Relaxed point defects in NPt2Y4 (Pbam)

Each is one defect in a periodic cell, named by the atoms that it adds and removes. Nearby atoms may have rearranged, and its site needn't be the most stable one. Unless it was free, the lattice is the bulk crystal's, which may come from another functional.

One interstitial He atom (HeN4Pt8Y16), relaxed in r2SCAN with the lattice free:
29
Lattice="0 0 8.0167 -7.6501 -0.1159 -12.025 -0.2019 -10.7342 12.025" pbc="T T T"
Y -7.104 -1.695 -8.017
Y -7.066 -2.243 -4.008
He -3.825 -0.058 -4.008
Y -6.21 -4.669 -1.828
Y -2.259 -0.786 -1.789
Pt -6.701 -7.457 -1.472
Pt -4.708 -2.201 -1.471
N -0.981 -0.628 0
Pt -6.701 -7.457 1.472
Pt -4.708 -2.201 1.471
Y -6.21 -4.669 1.828
Y -2.259 -0.786 1.789
Pt -1.151 -3.393 2.536
N -6.871 -10.222 4.008
Y -5.198 -6.976 4.008
N -5.625 -4.719 4.008
Y -3.782 -3.4 4.008
Pt -3.144 -8.649 5.48
Pt -1.151 -3.393 5.481
Y -5.593 -10.064 5.798
Y -1.642 -6.181 5.836
Y -4.07 -7.45 8.017
N -2.227 -6.131 8.017
Y -2.654 -3.874 8.017
Y -5.593 -10.064 10.236
Y -1.642 -6.181 10.197
Pt -3.144 -8.649 10.554
Y -0.748 -9.156 12.025
Y -0.786 -8.607 16.033
